Relaxed point defects in Ho2Cu2Sn (Cmmm)

Each is one defect in a periodic cell, named by the atoms that it adds and removes. Nearby atoms may have rearranged, and its site needn't be the most stable one. Unless it was free, the lattice is the bulk crystal's, which may come from another functional.

One Cu vacancy (Cu23Ho24Sn12), relaxed in r2SCAN:
59
Lattice="-6.3985 6.7737 7.1578 6.3985 6.7737 7.1578 0 27.0947 14.3156" pbc="T T T"
Sn 0 6.777 5.404
Cu 0 9.511 5.389
Ho -2.151 8.592 7.164
Ho 2.151 8.592 7.164
Ho 0 11.737 7.171
Cu -4.286 9.497 8.947
Cu 0 9.515 8.947
Cu 4.286 9.497 8.947
Cu -2.158 10.819 8.947
Cu 2.158 10.819 8.947
Sn -2.147 13.546 8.947
Sn 2.147 13.546 8.947
Ho -4.303 11.734 10.724
Ho 0 11.737 10.723
Ho 4.303 11.734 10.724
Ho 0 15.343 10.729
Ho -4.27 15.362 10.741
Ho 4.27 15.362 10.741
Sn -2.133 13.547 12.504
Sn 2.133 13.547 12.504
Cu -2.12 16.291 12.537
Cu 2.12 16.291 12.537
Cu -4.256 17.592 12.546
Cu 0 17.591 12.469
Cu 4.256 17.592 12.546
Sn 0 20.324 12.491
Cu 0 23.058 12.506
Ho 0 15.353 14.308
Ho -2.095 18.508 14.329
Ho 2.095 18.508 14.329
Ho -2.129 22.136 14.311
Ho 2.129 22.136 14.311
Ho 0 25.281 14.309
Sn 0 20.339 16.105
Cu 0 23.046 16.105
Cu -4.263 23.061 16.105
Cu 4.263 23.061 16.105
Cu -2.126 24.36 16.105
Cu 2.126 24.36 16.105
Sn -2.119 27.086 16.105
Sn 2.119 27.086 16.105
Ho -4.253 25.298 17.891
Ho 0 25.281 17.901
Ho 4.253 25.298 17.891
Ho -4.247 28.913 17.888
Ho 0 28.9 17.902
Ho 4.247 28.913 17.888
Sn -2.133 27.094 19.706
Sn 2.133 27.094 19.706
Cu -2.12 29.839 19.674
Cu 2.12 29.839 19.674
Cu -4.256 31.139 19.665
Cu 0 31.139 19.741
Cu 4.256 31.139 19.665
Ho 0 28.89 21.481
Ho -2.146 32.071 21.477
Ho 2.146 32.071 21.477
Cu 0 31.134 23.263
Sn 0 33.877 23.263
